Relaxed structures from a DFT study of O on C's site at the 90° Shockley partial in C (Fd-3m)

They can include metastable forms and reference structures, such as a clean host or a free molecule. Learned potentials proposed many of the starting structures, and made any amorphous part.

The defect in the dipole's cell (C575O, charge -2), relaxed in r2SCAN:
576
Lattice="12.3639 -12.4029 0.0097 13.8274 12.4029 -0.0127 0 0 10.0687" pbc="T T T"
C 12.919 -10.568 0.012
C 14.332 -10.036 0.014
C 9.906 -8.524 0.01
C 14.275 -8.491 0.011
C 11.358 -7.993 0.01
C 15.7 -7.959 0.008
C 6.918 -6.461 0.012
C 11.338 -6.44 0.009
C 15.69 -6.432 0.007
C 12.798 -5.925 0.009
C 12.82 -4.379 0.01
C 17.152 -4.404 0.008
C 14.286 -3.872 0.009
C 18.601 -3.917 0.018
C 5.4 -3.847 0.002
C 9.897 -3.842 0.006
C 18.64 -2.381 0.031
C 9.961 -2.288 0.009
C 14.356 -2.33 0.01
C 2.357 -1.813 0.012
C 11.479 -1.79 0.009
C 15.825 -1.834 0.007
C 15.959 -0.284 0.002
C 2.192 -0.245 0.028
C 11.629 -0.245 0.019
C 17.46 0.203 -0.002
C 0.702 0.265 0.009
C 4.978 0.318 0.044
C 13.114 0.259 0.009
C 13.254 1.805 0.009
C 17.672 1.751 0.001
C 22.362 1.762 0.002
C 4.832 1.894 0.005
C 8.997 1.928 0.017
C 14.743 2.314 0.008
C 23.802 2.326 0.001
C 10.431 2.375 0.007
C 19.258 3.826 0.024
C 10.487 3.899 0.004
C 14.816 3.86 0.006
C 11.934 4.394 0.002
C 16.301 4.368 0.007
C 20.753 4.356 0.007
C 7.639 5.948 -0.005
C 11.956 5.925 -0.001
C 16.318 5.924 0.002
C 9.084 6.431 0.009
C 13.401 6.44 -0.002
C 17.788 6.446 0.003
C 9.079 7.936 0.017
C 13.382 7.982 -0.006
C 17.766 8.011 -0.004
C 10.502 8.459 -0.009
C 14.82 8.507 -0.005
C 14.754 10.053 -0.007
C 20.085 -1.916 0.097
C 19.251 2.254 0.052
C 8.775 0.446 0.174
C 20.434 -0.421 0.505
C 7.272 0.458 0.842
C 21.904 -0.443 1.106
C 6.945 1.944 1.138
C 7.661 -3.813 1.234
C 7.674 -2.233 1.203
C 24.733 0.244 1.234
C 8.326 2.474 1.248
C 5.481 4.461 1.23
C 12.589 10.034 1.243
C 14 10.567 1.248
C 13.849 12.138 1.244
C 10.746 -10.587 1.263
C 12.172 -10.052 1.269
C 12.105 -8.505 1.268
C 16.424 -8.468 1.26
C 9.145 -8.026 1.269
C 13.542 -7.981 1.268
C 9.128 -6.449 1.265
C 13.525 -6.439 1.267
C 17.843 -6.436 1.254
C 19.286 -5.953 1.262
C 6.178 -5.935 1.27
C 10.602 -5.925 1.268
C 14.971 -5.923 1.266
C 19.294 -4.452 1.273
C 10.618 -4.365 1.268
C 14.994 -4.389 1.267
C 6.169 -4.345 1.259
C 20.726 -3.969 1.302
C 12.103 -3.86 1.269
C 16.446 -3.891 1.267
C 20.723 -2.472 1.331
C 16.505 -2.354 1.269
C 3.128 -2.319 1.271
C 12.172 -2.314 1.271
C 17.955 -1.876 1.28
C 22.122 -1.948 1.254
C 4.588 -1.759 1.281
C 13.661 -1.808 1.269
C 9.264 -1.74 1.25
C 13.789 -0.262 1.269
C 18.078 -0.317 1.264
C 4.434 -0.198 1.341
C 9.515 -0.191 1.312
C 15.274 0.242 1.262
C 2.888 0.294 1.3
C 10.973 0.281 1.285
C 11.102 1.829 1.27
C 15.44 1.788 1.267
C 2.71 1.857 1.266
C 21.534 2.221 1.273
C 12.566 2.328 1.268
C 16.97 2.287 1.273
C 4.099 2.405 1.258
C 17.027 3.843 1.269
C 21.491 3.821 1.262
C 12.637 3.87 1.263
C 8.347 3.959 1.256
C 9.787 4.421 1.261
C 14.103 4.38 1.262
C 18.525 4.35 1.279
C 9.802 5.93 1.263
C 14.125 5.925 1.259
C 18.53 5.93 1.266
C 11.239 6.437 1.258
C 15.585 6.444 1.259
C 11.225 7.963 1.254
C 15.565 7.997 1.255
C 12.649 8.492 1.251
C 17.019 8.531 1.256
C 19.89 1.712 1.352
C 19.536 0.166 1.508
C 7.37 -0.158 2.317
C 22.52 0.196 2.432
C 6.204 2.471 2.434
C 12.923 -10.567 2.527
C 14.334 -10.034 2.532
C 9.905 -8.527 2.525
C 14.276 -8.493 2.527
C 11.359 -7.995 2.526
C 15.7 -7.966 2.524
C 6.917 -6.462 2.527
C 11.338 -6.441 2.526
C 15.688 -6.44 2.524
C 8.391 -5.923 2.52
C 12.798 -5.925 2.526
C 17.125 -5.936 2.518
C 12.82 -4.38 2.527
C 17.14 -4.424 2.525
C 8.395 -4.339 2.511
C 18.579 -3.958 2.527
C 14.286 -3.872 2.526
C 5.431 -3.815 2.522
C 9.891 -3.836 2.526
C 18.597 -2.471 2.541
C 22.83 -2.41 2.516
C 9.944 -2.278 2.532
C 14.355 -2.33 2.527
C 5.389 -2.218 2.514
C 2.35 -1.815 2.524
C 11.471 -1.786 2.535
C 15.819 -1.832 2.527
C 7.02 -1.697 2.45
C 15.94 -0.282 2.521
C 24.045 -0.292 2.471
C 2.186 -0.245 2.534
C 17.401 0.19 2.507
C 0.707 0.265 2.515
C 13.112 0.261 2.538
C 13.254 1.806 2.528
C 22.344 1.761 2.499
C 4.806 1.943 2.524
C 8.966 1.877 2.516
C 14.744 2.315 2.526
C 23.798 2.321 2.506
C 10.417 2.35 2.524
C 10.48 3.885 2.519
C 14.817 3.862 2.522
C 6.202 3.967 2.471
C 11.931 4.386 2.52
C 16.302 4.371 2.524
C 20.754 4.351 2.526
C 7.632 4.454 2.506
C 11.955 5.92 2.516
C 16.319 5.93 2.518
C 7.64 5.953 2.516
C 9.085 6.432 2.523
C 13.4 6.438 2.515
C 17.794 6.458 2.519
C 9.081 7.939 2.534
C 13.383 7.98 2.511
C 17.776 8.031 2.513
C 10.504 8.463 2.516
C 14.819 8.505 2.511
C 14.752 10.052 2.508
C 11.853 10.545 2.498
C 19.981 -1.947 2.634
C 11.62 -0.243 2.55
C 8.822 0.317 2.554
C 17.654 1.745 2.553
C 19.25 2.244 2.594
C 19.259 3.824 2.555
C 5.027 0.446 2.696
C 19.657 -0.454 2.939
C 6.519 0.454 3.375
C 18.144 -0.441 3.65
C 21.964 -0.317 3.711
C 24.737 0.245 3.746
C 6.848 1.933 3.669
C 10.741 -10.59 3.779
C 12.169 -10.053 3.784
C 12.104 -8.506 3.785
C 16.422 -8.463 3.787
C 9.157 -8.009 3.785
C 13.541 -7.982 3.786
C 9.136 -6.442 3.781
C 13.524 -6.44 3.785
C 17.845 -6.437 3.773
C 6.177 -5.936 3.785
C 10.605 -5.922 3.783
C 14.969 -5.926 3.784
C 19.287 -5.949 3.784
C 10.621 -4.365 3.783
C 14.992 -4.394 3.785
C 19.295 -4.445 3.793
C 6.169 -4.349 3.778
C 20.732 -3.965 3.805
C 12.106 -3.86 3.785
C 16.439 -3.9 3.784
C 7.657 -3.814 3.769
C 20.721 -2.456 3.836
C 16.495 -2.374 3.788
C 3.118 -2.328 3.779
C 12.177 -2.315 3.788
C 7.666 -2.229 3.752
C 17.93 -1.927 3.779
C 22.098 -1.898 3.764
C 4.556 -1.761 3.777
C 13.666 -1.807 3.787
C 9.225 -1.741 3.81
C 13.798 -0.261 3.789
C 4.284 -0.191 3.839
C 15.281 0.243 3.783
C 2.838 0.288 3.804
C 10.924 0.287 3.821
C 11.093 1.829 3.79
C 15.439 1.79 3.787
C 2.705 1.86 3.784
C 12.565 2.326 3.785
C 16.957 2.291 3.791
C 21.586 2.291 3.788
C 4.098 2.42 3.785
C 8.29 2.393 3.757
C 17.023 3.848 3.785
C 21.524 3.849 3.78
C 8.329 3.921 3.764
C 12.637 3.869 3.78
C 9.779 4.4 3.773
C 14.103 4.379 3.78
C 18.521 4.365 3.791
C 5.484 4.456 3.751
C 9.798 5.915 3.774
C 14.125 5.924 3.776
C 18.527 5.935 3.778
C 11.239 6.428 3.772
C 15.585 6.442 3.776
C 11.228 7.954 3.768
C 15.563 7.994 3.771
C 12.651 8.489 3.766
C 17.014 8.526 3.771
C 12.595 10.034 3.76
C 14.006 10.568 3.764
C 13.858 12.139 3.755
C 9.37 -0.195 3.859
C 20.539 0.167 3.926
C 20.137 1.724 3.851
C 6.427 -0.177 4.83
C 12.919 -10.568 5.048
C 14.332 -10.036 5.05
C 9.908 -8.524 5.045
C 14.275 -8.492 5.046
C 11.359 -7.993 5.045
C 15.699 -7.959 5.043
C 6.919 -6.462 5.045
C 11.339 -6.44 5.044
C 15.69 -6.433 5.042
C 8.393 -5.925 5.037
C 12.798 -5.924 5.044
C 17.131 -5.926 5.036
C 12.821 -4.379 5.045
C 17.152 -4.406 5.043
C 8.401 -4.348 5.028
C 14.288 -3.871 5.044
C 5.4 -3.847 5.037
C 9.897 -3.842 5.041
C 22.833 -2.426 5.019
C 5.341 -2.291 5.027
C 9.961 -2.288 5.044
C 14.359 -2.329 5.045
C 2.358 -1.813 5.047
C 11.479 -1.79 5.045
C 15.832 -1.829 5.042
C 6.795 -1.723 4.962
C 15.982 -0.288 5.015
C 24.085 -0.289 5.003
C 17.537 0.195 4.999
C 22.641 0.184 4.971
C 0.701 0.265 5.047
C 13.117 0.26 5.045
C 17.693 1.747 5.023
C 13.255 1.806 5.045
C 22.37 1.757 5.039
C 4.831 1.893 5.04
C 14.746 2.313 5.044
C 23.804 2.327 5.034
C 10.431 2.374 5.041
C 6.206 2.451 4.966
C 19.264 3.829 5.035
C 10.487 3.898 5.037
C 14.817 3.859 5.041
C 6.197 3.956 5
C 7.631 4.443 5.021
C 11.934 4.393 5.037
C 16.302 4.366 5.042
C 20.753 4.355 5.036
C 7.64 5.945 5.027
C 11.957 5.924 5.034
C 16.318 5.924 5.037
C 9.088 6.42 5.028
C 13.401 6.44 5.033
C 17.788 6.447 5.037
C 9.086 7.918 5.034
C 13.383 7.982 5.029
C 17.766 8.012 5.032
C 10.507 8.454 5.018
C 14.82 8.507 5.03
C 14.755 10.054 5.028
C 11.858 10.54 5.012
C 18.598 -3.923 5.051
C 18.643 -2.393 5.065
C 20.084 -1.942 5.126
C 2.191 -0.246 5.065
C 11.63 -0.245 5.055
C 4.978 0.318 5.079
C 8.997 1.928 5.052
C 19.259 2.25 5.063
C 8.775 0.446 5.209
C 20.392 -0.453 5.376
C 7.272 0.458 5.877
C 21.891 -0.459 6.104
C 7.674 -2.233 6.238
C 19.541 0.229 6.245
C 6.945 1.944 6.172
C 10.741 -10.59 6.301
C 12.168 -10.053 6.305
C 12.104 -8.505 6.303
C 16.424 -8.468 6.295
C 9.143 -8.027 6.302
C 13.541 -7.981 6.303
C 9.128 -6.45 6.299
C 13.525 -6.438 6.302
C 17.843 -6.438 6.288
C 19.285 -5.954 6.297
C 6.178 -5.938 6.303
C 10.602 -5.925 6.302
C 14.972 -5.922 6.301
C 19.298 -4.454 6.304
C 10.619 -4.365 6.302
C 14.998 -4.387 6.302
C 6.169 -4.347 6.293
C 20.745 -4.005 6.302
C 12.105 -3.86 6.304
C 16.453 -3.886 6.302
C 7.661 -3.813 6.268
C 20.741 -2.526 6.348
C 3.127 -2.32 6.307
C 12.174 -2.313 6.306
C 16.525 -2.346 6.303
C 22.121 -1.954 6.27
C 17.984 -1.861 6.313
C 4.588 -1.76 6.316
C 13.666 -1.807 6.303
C 9.264 -1.74 6.285
C 13.801 -0.262 6.3
C 18.154 -0.306 6.297
C 9.516 -0.19 6.347
C 15.298 0.241 6.287
C 24.726 0.242 6.278
C 2.888 0.294 6.336
C 10.974 0.281 6.32
C 19.881 1.666 6.338
C 11.102 1.83 6.305
C 15.452 1.785 6.299
C 2.71 1.856 6.301
C 21.534 2.217 6.297
C 12.567 2.328 6.303
C 16.982 2.278 6.302
C 4.098 2.405 6.293
C 8.326 2.475 6.282
C 17.033 3.835 6.299
C 21.491 3.814 6.291
C 12.638 3.87 6.298
C 8.347 3.959 6.291
C 18.53 4.339 6.305
C 9.787 4.422 6.294
C 14.104 4.379 6.297
C 5.481 4.46 6.264
C 9.803 5.93 6.295
C 14.126 5.925 6.294
C 18.533 5.924 6.298
C 11.239 6.437 6.292
C 15.586 6.442 6.294
C 11.225 7.964 6.288
C 15.565 7.996 6.291
C 12.648 8.492 6.286
C 17.019 8.529 6.291
C 12.588 10.033 6.279
C 13.999 10.567 6.284
C 13.845 12.137 6.286
C 4.433 -0.198 6.376
C 7.37 -0.158 7.351
C 8.395 -4.339 7.545
C 22.821 -2.407 7.546
C 5.389 -2.219 7.548
C 7.02 -1.698 7.485
C 15.958 -0.282 7.548
C 24.014 -0.297 7.514
C 17.425 0.197 7.55
C 22.439 0.188 7.465
C 22.32 1.755 7.531
C 23.785 2.314 7.542
C 6.204 2.471 7.469
C 6.202 3.967 7.505
C 7.632 4.456 7.541
C 13.381 7.98 7.546
C 17.777 8.027 7.548
C 10.5 8.465 7.549
C 14.817 8.505 7.546
C 14.75 10.051 7.543
C 11.843 10.545 7.533
C 12.921 -10.568 7.563
C 14.333 -10.034 7.567
C 9.9 -8.53 7.559
C 14.275 -8.493 7.562
C 11.356 -7.997 7.56
C 15.699 -7.966 7.558
C 6.917 -6.465 7.56
C 11.337 -6.442 7.56
C 15.689 -6.44 7.558
C 8.39 -5.924 7.554
C 12.798 -5.926 7.56
C 17.126 -5.934 7.552
C 12.822 -4.38 7.561
C 17.147 -4.421 7.557
C 14.289 -3.871 7.56
C 18.582 -3.938 7.562
C 5.432 -3.818 7.556
C 9.891 -3.836 7.56
C 18.662 -2.423 7.562
C 9.944 -2.278 7.566
C 14.361 -2.329 7.56
C 20.081 -2.07 7.564
C 2.349 -1.815 7.56
C 11.473 -1.786 7.568
C 15.83 -1.831 7.557
C 2.185 -0.245 7.57
C 11.623 -0.244 7.583
C 0.704 0.264 7.552
C 8.822 0.317 7.588
C 13.119 0.261 7.57
C 17.67 1.737 7.589
C 13.258 1.806 7.561
C 4.807 1.943 7.559
C 8.966 1.878 7.551
C 19.254 2.211 7.618
C 14.749 2.312 7.558
C 10.417 2.352 7.559
C 19.263 3.802 7.582
C 10.479 3.888 7.555
C 14.82 3.859 7.555
C 20.754 4.345 7.556
C 11.931 4.387 7.554
C 16.306 4.366 7.556
C 11.953 5.921 7.551
C 16.321 5.926 7.552
C 7.64 5.956 7.551
C 9.086 6.433 7.559
C 13.399 6.438 7.55
C 17.796 6.451 7.553
C 9.083 7.933 7.564
C 5.027 0.446 7.73
C 6.519 0.454 8.409
O 19.354 -0.249 8.555
C 6.848 1.933 8.704
C 10.733 -10.592 8.812
C 12.165 -10.055 8.819
C 12.101 -8.507 8.819
C 16.422 -8.462 8.821
C 9.156 -8.006 8.82
C 13.54 -7.983 8.82
C 9.136 -6.442 8.815
C 13.523 -6.441 8.819
C 17.846 -6.435 8.807
C 6.177 -5.94 8.819
C 10.605 -5.921 8.817
C 14.969 -5.927 8.817
C 19.286 -5.943 8.819
C 6.169 -4.351 8.813
C 10.622 -4.365 8.817
C 14.993 -4.395 8.819
C 19.297 -4.436 8.827
C 12.106 -3.86 8.819
C 16.441 -3.901 8.817
C 7.657 -3.815 8.803
C 20.721 -2.451 8.828
C 16.501 -2.379 8.819
C 3.118 -2.329 8.813
C 12.178 -2.315 8.821
C 7.666 -2.23 8.786
C 17.934 -1.917 8.825
C 22.083 -1.9 8.8
C 4.556 -1.761 8.811
C 13.668 -1.807 8.819
C 9.225 -1.741 8.844
C 18.04 -0.409 8.802
C 13.801 -0.262 8.822
C 21.861 -0.345 8.751
C 15.285 0.244 8.814
C 24.719 0.243 8.779
C 2.838 0.288 8.837
C 11.093 1.83 8.823
C 15.441 1.789 8.821
C 2.705 1.86 8.818
C 12.565 2.326 8.818
C 16.959 2.291 8.824
C 21.582 2.306 8.829
C 4.098 2.421 8.819
C 8.291 2.394 8.792
C 17.025 3.844 8.819
C 8.329 3.923 8.8
C 12.637 3.87 8.814
C 21.525 3.855 8.814
C 18.523 4.347 8.825
C 9.777 4.405 8.811
C 14.104 4.378 8.813
C 5.484 4.458 8.785
C 9.796 5.923 8.814
C 14.125 5.924 8.81
C 18.53 5.927 8.815
C 11.236 6.431 8.808
C 15.585 6.44 8.81
C 11.223 7.957 8.804
C 15.563 7.993 8.805
C 12.647 8.491 8.802
C 17.015 8.524 8.805
C 12.587 10.035 8.795
C 14 10.567 8.799
C 13.85 12.137 8.79
C 20.733 -3.961 8.852
C 4.285 -0.191 8.872
C 9.37 -0.195 8.892
C 10.925 0.288 8.854
C 20.138 1.766 8.93
C 20.403 0.249 9.196
C 6.427 -0.177 9.864
C 6.795 -1.723 9.996
C 24.067 -0.29 10.032
C 22.607 0.185 9.995
C 6.206 2.451 10.001
C 6.197 3.957 10.034
C 11.85 10.54 10.049
C 8.393 -5.925 10.072
C 17.132 -5.924 10.07
C 8.4 -4.348 10.062
C 22.823 -2.423 10.057
C 5.341 -2.291 10.061
C 7.631 4.445 10.056
